Relaxed structures: amorphous Ge29As22Sb19Te30

A learned potential made each cell by melting and quenching, and DFT then relaxed it at 0 K.

A cell of the glass, with its volume free (As21Ge28Sb19Te29), relaxed in r2SCAN+rVV10:
97
Lattice="14.2167 0 0 0 14.2167 0 0 0 14.2167" pbc="T T T"
As 10.699 1.943 0.028
Te 4.519 3.334 0.132
As 7.779 4.915 0.23
Sb 9.163 7.258 0.241
Ge 1.588 1.894 0.694
Te 3.905 10.962 0.757
Te 8.275 13.097 0.834
Te 14.01 13.882 0.822
Ge 11.305 5.919 1.019
Ge 10.972 12.669 1.022
Ge 13.114 9.564 1.151
Ge 13.458 7.112 1.29
Ge 9.148 3.249 1.521
Ge 12.376 1.512 1.814
Te 10.673 10.095 1.878
Te 4.027 0.49 2.139
Te 14.09 3.419 2.103
As 2.504 5.52 2.115
Sb 4.547 7.223 2.063
Ge 5.672 4.582 2.336
As 0.385 10.751 2.788
Ge 1.508 13.182 2.831
Te 7.483 2.18 3.224
Te 10.574 4.661 3.169
Sb 5.531 12.522 3.168
As 3.541 3.817 3.564
Te 0.409 6.663 3.635
Sb 2.256 9.104 3.739
Te 10.973 0.732 3.879
Te 7.499 9.942 4.034
As 7.263 6.276 4.493
As 3.399 11.544 4.503
As 9.183 11.871 4.645
As 0.688 0.445 4.768
As 10.688 7.497 4.789
Ge 13.317 11.063 4.803
Ge 12.752 13.487 5.101
Te 5.024 7.245 5.53
Te 5.869 14.168 5.504
Ge 3.876 4.875 5.69
Ge 8.478 8.145 5.713
Ge 12.015 9.281 5.794
Sb 8.058 4.06 5.886
Ge 2.028 13.09 6.067
As 4.517 10.637 6.528
Ge 7.949 12.845 6.536
Te 12.053 3.881 6.572
Ge 10.408 10.916 6.619
Te 1.449 4.698 6.687
Sb 2.237 9.088 6.708
Ge 0.645 11.19 6.798
Te 5.541 3.421 7.045
Ge 11.054 6.287 6.98
Ge 11.458 13.134 7.232
Ge 4.193 13.018 7.3
Te 9.468 0.613 7.379
Sb 13.113 7.878 7.805
As 8.916 9.461 7.92
Te 8.806 5.757 8.276
As 7.2 11.188 8.291
Te 0.252 1.14 8.496
Sb 5.46 6.69 8.888
Te 5.723 0.102 9.066
As 0.041 11.238 9.238
Ge 12.945 13.32 9.202
Sb 12.376 2.951 9.267
Sb 1.965 4.654 9.472
Te 11.944 9.833 9.471
Te 2.731 7.409 9.881
As 13.634 5.173 10.128
Sb 8.398 12.472 10.391
Te 6.702 8.565 10.489
Sb 4.367 10.617 10.512
Te 5.959 4.367 10.725
Sb 3.736 0.96 10.893
Te 2.229 12.808 11.012
As 10.471 4.73 11.353
Te 11.888 13.861 11.506
Te 8.19 1.541 11.621
Sb 10.326 7.392 11.732
Sb 13.279 8.072 11.883
As 9.434 10.455 11.916
Ge 6.23 11.951 11.892
Ge 8.233 4.081 12.174
Te 0.896 2.308 12.354
Sb 3.868 5.346 12.443
Ge 13.859 4.552 12.577
Sb 3.069 9.282 12.725
As 5.237 14.028 12.826
Ge 11.339 11.682 12.925
As 13.533 10.453 13.104
Ge 11.581 4.155 13.491
Sb 5.283 7.595 13.469
As 0.676 6.585 13.593
Sb 7.526 10.615 13.834
Ge 6.96 1.26 14.041
As 3.229 13.372 14.138

A cell of the glass, with its volume free (As22Ge29Sb18Te30), relaxed in r2SCAN+rVV10:
99
Lattice="14.35 0 0 0 14.35 0 0 0 14.35" pbc="T T T"
Sb 6.303 3.049 0.036
Te 0.582 9.038 0.037
As 8.9 3.601 0.259
Te 3.289 1.463 0.392
Te 11.92 6.674 0.793
As 8.607 14.097 0.91
As 12.189 2.363 1.118
Ge 10.033 8.456 1.116
Ge 7.951 7.135 1.201
Te 2.906 12.248 1.32
Ge 13.723 0.437 1.391
Te 1.111 4.979 1.444
Ge 9.832 1.766 1.617
As 12.646 12.516 1.634
Ge 3.378 6.324 1.744
As 6.471 0.312 2.051
Ge 5.463 4.788 2.108
Ge 1.554 10.151 2.155
Ge 2.315 2.852 2.414
Sb 6.327 11.93 2.446
As 9.022 12.172 2.451
As 8.437 5.109 2.574
Te 6.285 8.52 2.614
Ge 10.923 5.444 2.809
As 12.328 3.478 3.373
Te 13.933 11.22 3.523
Ge 3.045 13.78 3.52
Sb 10.62 9.489 3.594
Te 0.73 1.008 3.653
As 4.386 3.193 3.689
Te 2.742 8.22 3.68
As 10.251 2.367 4.123
As 7.357 1.046 4.217
As 11.227 0.169 4.455
Sb 6.922 6.231 4.481
Ge 0.072 7.266 4.466
Ge 8.985 13.506 4.511
As 8.244 9.958 4.681
Te 11.175 6.96 4.968
Sb 3.81 5.205 5.346
Sb 5.025 0.552 5.417
Te 2.601 11.887 5.37
Te 0.909 4.887 5.648
Sb 5.37 12.047 5.636
Sb 8.282 7.911 6.387
Ge 10.027 3.38 6.559
Sb 8.782 11.829 6.586
Ge 12.59 4.172 6.737
Ge 11.507 0.072 6.907
Te 5.48 8.494 6.923
Te 0.123 8.747 6.937
Te 7.835 4.66 6.997
Te 11.597 11.617 7.272
Te 13.544 1.673 7.518
Sb 4.753 4.286 7.931
Sb 5.837 1.635 8.076
Sb 11.817 8.698 8.094
Te 9.571 1.346 8.236
Sb 0.995 6.344 8.464
Te 5.58 12.396 8.59
Te 0.448 11.889 8.812
Sb 3.218 0.63 8.932
Ge 6.322 9.857 8.942
As 8.787 9.799 9.059
Te 2.267 3.4 9.211
Te 12.859 5.297 9.22
Ge 11.802 2.139 9.758
Sb 2.322 10.025 9.769
Ge 11.253 11.906 10.011
Te 4.692 6.774 10.158
As 0.403 13.994 10.384
As 9.015 7.782 10.461
As 12.478 9.773 10.494
As 8.8 11.861 10.483
Ge 12.284 14.12 10.627
Ge 6.019 2.03 10.87
Te 8.516 4.601 10.95
As 5.26 9.177 11.047
Te 0.871 7.826 11.096
Ge 5.095 12.784 11.333
As 4.02 0.654 11.48
Te 7.896 0.527 11.908
As 11.013 8.341 11.889
Ge 2.759 3.602 12
Ge 6.039 4.427 12.045
Ge 2.909 6.272 12.084
Ge 7.378 8.573 12.112
Te 2.901 11.362 12.236
Sb 9.846 2.542 12.28
Te 0.122 2.829 12.256
Ge 0.847 13.038 12.605
Ge 8.415 10.736 12.714
Te 11.579 13.998 13.142
As 6.513 6.741 13.53
Sb 13.226 11.407 13.566
Ge 10.582 10.1 13.697
Ge 0.925 0.858 13.821
Te 6.242 11.876 13.805
Sb 3.997 7.902 14.016

A cell of the glass, with its volume free (As22Ge29Sb20Te30), relaxed in r2SCAN+rVV10:
101
Lattice="14.4146 0 0 0 14.4146 0 0 0 14.4146" pbc="T T T"
Ge 9.879 12.26 0.025
Te 0.21 6.257 0.436
Sb 5.152 10.825 0.674
Te 11.853 13.846 0.707
Te 9.842 3.078 0.809
As 14.059 10.414 0.789
As 8.014 13.675 0.814
Te 10.768 6.811 1.086
Te 6.446 7.302 1.191
Te 14.034 2.946 1.438
As 9.604 10.205 1.404
Sb 3.291 8.49 1.545
Ge 5.794 3.267 1.638
As 1.147 0.44 1.671
Sb 2.908 12.534 1.884
Te 3.347 4.277 2.043
Te 5.139 0.722 2.287
Ge 13.013 12.148 2.289
As 1.502 10.329 2.352
As 6.886 11.118 2.695
Ge 2.745 1.801 3.179
Ge 6.317 8.815 3.449
Te 7.316 4.386 3.457
Sb 11.491 10.356 3.533
As 0.248 13.557 3.591
Te 14.125 7.732 3.941
Te 11.121 4.916 4.036
As 3.975 8.233 4.099
Ge 3.588 12.292 4.462
As 12.975 0.615 4.62
As 6.064 12.54 4.575
Te 9.802 1.146 4.744
Te 8.578 7.975 4.659
Ge 14.397 10.229 4.92
Sb 14.357 2.903 4.97
As 9.996 11.928 5.104
Sb 7.249 2.265 5.345
Ge 2.614 10.077 5.359
Sb 11.924 7.237 5.613
Te 2.016 6.018 5.891
Ge 10.704 3.269 5.989
As 6.145 10.56 5.971
Ge 2.666 14.021 6.049
As 2.296 2.17 6.114
Ge 8.561 10.175 6.121
Sb 4.403 4.479 6.262
Ge 13.159 13.884 6.789
Te 5.815 7.011 6.879
Ge 11.679 11.915 6.875
As 12.862 3.187 7.238
As 8.532 3.842 7.167
Te 13.055 9.739 7.403
Ge 13.024 5.663 7.565
Sb 0.97 12.626 7.552
Te 4.8 14.095 7.676
Ge 8.362 6.491 7.826
Ge 5.17 11.495 8.019
Sb 2.919 10.064 8.136
Ge 1.02 5.362 8.236
Te 8.523 13.651 8.154
As 1.583 2.866 8.497
Te 8.834 9.435 8.65
Sb 11.858 0.619 8.87
Ge 4.377 7.971 8.915
Sb 4.043 3.764 9.025
As 10.731 12.57 9.074
Te 11.263 6.141 9.445
Sb 1.651 0.073 9.569
Ge 8.13 3.257 9.61
Ge 2.928 6.104 9.72
Ge 6.747 10.694 9.82
Te 7.335 5.669 10.271
Te 6.188 1.59 10.55
Ge 8.032 14.207 10.65
As 10.191 2.956 10.975
Sb 13.628 0.22 11.12
Te 14.346 8.251 11.115
Te 5.662 8.743 11.179
Sb 3.632 13.158 11.163
Te 14.28 3.794 11.28
Te 13.294 11.755 11.264
Ge 12.988 6.113 11.434
As 7.634 12.07 11.717
Ge 10.223 11.668 11.947
As 9.882 0.723 11.972
Te 10.126 8.949 12.035
Te 3.417 6.119 12.317
Te 2.684 10.783 12.514
Sb 9.128 4.733 12.808
Te 2.753 0.811 12.939
Ge 1.609 8.005 13.238
Ge 11.715 5.458 13.457
Sb 0.507 12.295 13.547
As 6.405 2.784 13.578
Sb 12.303 2.843 13.612
Ge 6.215 12.925 13.696
Sb 1.61 4.076 13.838
Ge 8.431 1.293 13.911
Sb 7.393 9.318 13.913
Ge 5.111 0.729 13.956
As 11.351 9.091 14.364

A cell of the glass, with its volume free (As22Ge29Sb18Te30), relaxed in r2SCAN+rVV10:
99
Lattice="14.2996 0 0 0 14.2996 0 0 0 14.2996" pbc="T T T"
Ge 10.911 4.392 0.655
Ge 8.977 11.111 0.689
Te 11.953 2.035 1.071
Sb 5.029 3.898 1.305
Te 1.309 0.078 1.416
Sb 7.791 0.463 1.397
Ge 0.12 6.334 1.393
Te 8.811 8.571 1.62
As 3.464 7.521 1.681
As 5.236 9.239 1.742
As 0.839 10.143 1.682
Te 8.522 4.446 1.804
Ge 1.336 4.23 1.89
Te 11.222 12.208 2.007
As 12.124 5.934 2.208
Ge 4.456 11.547 2.164
Te 7.16 12.215 2.516
Ge 12.746 10.133 2.556
Sb 5.363 1.412 2.715
Ge 11.136 8.184 2.67
As 1.253 8.037 2.821
Sb 14.267 2.15 2.984
As 9.707 0.786 3.287
Ge 8.71 2.914 3.906
Te 2.873 4.647 4.042
Ge 4.096 7.026 4.018
Ge 12.491 4.311 4.246
Ge 3.086 11.34 4.308
Te 2.305 1.239 4.733
As 6.403 2.875 4.714
As 6.46 6.726 4.668
Sb 6.809 9.397 4.82
Sb 0.886 12.947 4.763
As 10.402 7.558 4.932
Te 13.389 10.24 5.161
Te 8.764 13.83 5.45
Te 4.912 12.821 5.559
Te 3.09 8.935 5.688
Te 12.597 0.438 5.812
Te 10.117 4.084 5.785
Te 13.885 5.98 5.804
As 9.326 9.599 5.764
Ge 11.19 12.289 5.86
Ge 6.55 0.955 6.363
As 12.332 7.996 6.371
Sb 1.51 2.568 7.113
Ge 5.482 10.23 7.084
Sb 6.116 5.705 7.192
Ge 10.296 1.681 7.272
As 1.174 12.578 7.411
Te 3.316 5.986 7.571
Ge 3.435 13.48 7.657
Ge 0.044 0.453 7.808
As 3.897 1.62 7.891
Ge 9.041 8.605 8.033
Te 7.562 12.169 8.045
As 6.581 8.167 8.249
As 11.607 11.841 8.42
Te 7.723 2.191 8.479
As 10.603 6.714 8.539
Te 12.005 3.19 9.021
Ge 9.47 10.792 9.106
As 8.787 5.304 9.445
Te 0.88 8.888 9.691
As 10.993 13.896 9.651
Te 4.291 12.253 9.811
Ge 13.211 0.701 10.025
Ge 8.002 0.068 10.139
Te 0.59 4.546 10.155
As 3.609 1.79 10.315
Sb 5.174 3.914 10.395
Sb 3.063 5.898 10.434
Ge 11.88 7.926 10.36
Ge 12.999 10.375 10.373
As 6.586 8.735 10.624
Ge 5.416 0.142 10.812
Ge 10.276 3.934 10.853
Te 0.434 12.748 11.053
Ge 7.978 6.767 11.248
Ge 13.457 6.274 11.589
Sb 2.385 10.295 11.648
Te 9.185 10.92 11.706
Te 9.132 2.027 12.129
Sb 4.447 8.158 12.172
Sb 10.571 13.312 12.271
Te 10.218 7.557 12.447
Te 13.269 1.782 12.611
Ge 11.447 5.184 12.627
Sb 6.254 3.181 13.009
Sb 1.896 1.194 13.182
Te 12.599 9.977 13.249
As 0.822 6.85 13.378
Sb 13.204 12.815 13.436
Te 6.982 5.853 13.453
Te 4.975 14.238 13.467
Ge 0.755 9.287 13.631
Sb 5.803 10.309 13.641
Sb 2.726 3.894 13.908
As 3.726 11.955 14.079

A cell of the glass, with its volume free (As22Ge29Sb20Te30), relaxed in r2SCAN+rVV10:
101
Lattice="14.4116 0 0 0 14.4116 0 0 0 14.4116" pbc="T T T"
Ge 9.455 12.846 0.141
Sb 4.138 9.791 0.394
As 7 2.256 0.666
Te 11.205 9.138 0.672
Te 0.73 10.521 0.656
Te 14.238 6.205 0.796
Sb 7.918 6.969 0.942
As 11.878 13.235 0.861
Ge 14.117 3.623 1.436
Te 5.09 13.997 1.512
Ge 11.471 1.046 1.921
As 5.989 5.247 1.878
Te 10.336 4.836 2.092
Ge 5.824 11.248 2.058
Te 2.913 8.133 2.385
Sb 8.378 12.542 2.64
Te 1.165 0.254 2.737
Ge 14.04 10.973 2.967
As 7.324 1.832 3.104
Ge 5.142 7.123 3.221
Te 7.247 8.705 3.164
As 12.135 12.523 3.185
Ge 9.4 0.499 3.303
Te 2.211 4.34 3.322
Ge 13.225 2.067 3.548
Ge 3.682 0.401 3.596
Sb 10.375 10.601 3.575
As 7.832 4.106 3.964
Ge 11.398 3.772 4.138
Ge 1.124 12.48 4.232
As 4.811 10.875 4.33
Te 13.365 9.018 4.483
Ge 3.716 2.67 4.719
Ge 3.452 12.753 4.962
Ge 0.355 3.51 5.086
Ge 5.757 3.932 5.42
Te 12.991 5.586 5.401
As 6.852 11.81 5.404
As 5.208 6.372 5.566
Sb 12.61 0.603 5.799
Sb 9.768 0.154 6.002
Te 9.486 3.275 6.01
Te 10.238 11.457 6.314
As 14.137 12.779 6.284
Te 6.414 14.263 6.292
Te 9.534 7.401 6.495
Sb 2.814 6.548 6.708
As 2.27 9.183 6.708
Ge 6.944 7.978 6.777
Ge 12.799 10.63 6.83
Te 2.224 2.322 6.896
Ge 6.475 10.384 7.427
Ge 3.403 12.656 7.442
As 13.097 2.353 7.802
Ge 12.169 4.67 7.788
Te 6.27 3.387 7.947
As 3.992 10.358 8.093
As 1.197 13.343 8.243
Ge 4.276 1.738 8.561
Sb 9.597 5.532 8.608
As 5.237 13.803 8.658
Ge 0.973 8.957 8.791
As 9.255 0.962 9.03
Sb 14.31 5.477 9.217
Sb 4.192 5.907 9.212
Te 6.616 7.356 9.333
Sb 12.96 8.039 9.547
Ge 0.72 11.291 9.536
Te 12.527 11.476 9.602
Te 8 11.032 9.76
Sb 11.454 2.22 9.966
Te 13.873 0.796 10.592
As 7.899 2.359 10.554
Ge 8.72 13.49 10.564
Te 2.61 7.862 10.667
Te 3.061 2.62 10.753
Ge 4.135 10.21 10.756
Te 9.77 6.912 11.306
Sb 10.073 9.913 11.494
Te 2.402 13.825 11.496
Te 13.301 4.547 11.7
As 1.872 11.235 11.67
As 6.771 0.3 11.782
Te 10.878 13.051 11.928
As 13.813 8.023 12.119
Sb 6.159 4.4 12.218
As 9.539 2.502 12.4
Te 5.809 12.157 12.818
Sb 4.801 2.005 13.005
Ge 1.231 5.295 13.056
Ge 11.992 6.573 13.106
Sb 13.001 10.359 13.167
Sb 14.114 0.589 13.368
Sb 5.988 8.09 13.415
Ge 8.367 0.656 13.705
As 8.248 4.085 13.915
Sb 8.768 10.176 14.043
Ge 3.496 12.761 13.968
Te 1.641 2.663 14.144
Sb 4.411 5.744 14.138
Te 12.076 2.591 14.219

A cell of the glass, with its volume free (As22Ge29Sb18Te30), relaxed in r2SCAN+rVV10:
99
Lattice="14.3301 0 0 0 14.3301 0 0 0 14.3301" pbc="T T T"
As 7.605 0.567 0.246
Sb 10.913 3.733 0.223
Ge 12.787 5.8 0.247
Ge 7.322 10.387 0.284
Ge 0.264 4.001 0.426
Ge 6.961 7.965 0.509
Sb 10.067 13.391 0.471
Ge 11.288 7.808 0.746
Te 5.025 11.634 0.785
Sb 7.078 3.201 0.897
Ge 9.093 6.66 0.892
Te 2.617 0.479 1.042
Te 13.636 1.909 1.715
Te 2.403 4.837 1.88
Te 8.916 11.358 2.097
Sb 0.219 12.146 2.225
Ge 11.844 9.736 2.442
Te 5.307 7.672 2.491
Ge 6.989 0.202 2.654
Ge 10.026 3.317 2.715
Te 0.245 9.381 2.722
Ge 3.115 2.341 2.864
As 8.933 5.555 3.121
As 12.971 5.723 3.057
Ge 5.747 12.339 3.275
Te 5.73 2.498 3.424
Ge 12.412 3.38 3.523
Te 9.267 0.971 3.734
Te 12.108 12.57 3.729
Te 3.359 13.226 3.978
Sb 7.577 8.311 4.072
Sb 1.068 6.143 4.189
Ge 10.967 6.426 4.324
As 10.863 8.842 4.68
As 0.147 0.787 4.87
Ge 6.378 10.536 5.056
Ge 2.212 2.086 5.194
Te 4.438 5.502 5.242
Ge 3.932 10.159 5.708
As 13.063 2.722 5.78
Ge 0.834 4.008 5.791
As 8.134 4.125 5.874
Te 8.302 11.979 6.03
Sb 6.392 14.123 6.227
Ge 12.573 12.71 6.328
Sb 6.959 6.572 6.525
Ge 12.617 8.953 6.457
Te 0.79 10.09 6.516
Sb 10.582 5.038 6.647
Sb 3.883 12.701 6.741
As 0.482 13.625 6.747
Ge 3.993 1.567 6.92
Te 10.828 0.208 7.126
Ge 4.072 4.06 7.418
As 1.6 6.946 7.405
Sb 4.725 8.554 7.757
Te 13.338 6.842 7.912
Te 9.659 7.427 7.878
As 12.451 10.844 7.952
Ge 7.671 3.304 8.153
Sb 1.566 4.452 8.371
Ge 14.209 1.045 8.488
Te 6.806 0.896 8.784
Te 10.102 10.883 9.137
Te 2.54 1.324 9.207
Ge 1.306 10.013 9.224
Te 5.817 4.833 9.275
As 6.047 10.257 9.285
As 2.68 7.977 9.4
Ge 10.904 13.365 9.438
Te 9.987 3.339 9.463
As 2.859 11.899 9.621
As 13.547 9.649 10.632
Te 13.477 13.729 10.64
As 8.926 13.834 10.754
Sb 7.637 8.771 10.854
Sb 0.269 7.107 11.119
As 4.447 10.751 11.139
As 13.193 3.251 11.246
Sb 10.096 6.288 11.29
As 6.176 12.59 11.334
Ge 1.828 13.405 11.339
Te 2.451 4.785 11.637
Sb 9.031 1.945 11.747
As 12.574 5.507 12.011
Ge 7.836 11.026 12.319
As 9.974 12.228 12.386
As 0.948 2.924 12.611
Te 5.729 7.447 12.586
Te 10.881 8.741 12.662
Sb 3.702 1.099 12.848
Sb 11.691 1.573 12.841
Ge 14.285 10.111 12.927
As 8.845 4.962 13.432
Te 1.974 11.61 13.423
Te 4.898 3.669 13.485
Ge 5.717 13.727 13.472
Te 0.802 7.778 13.884
Te 12.753 11.886 14.312
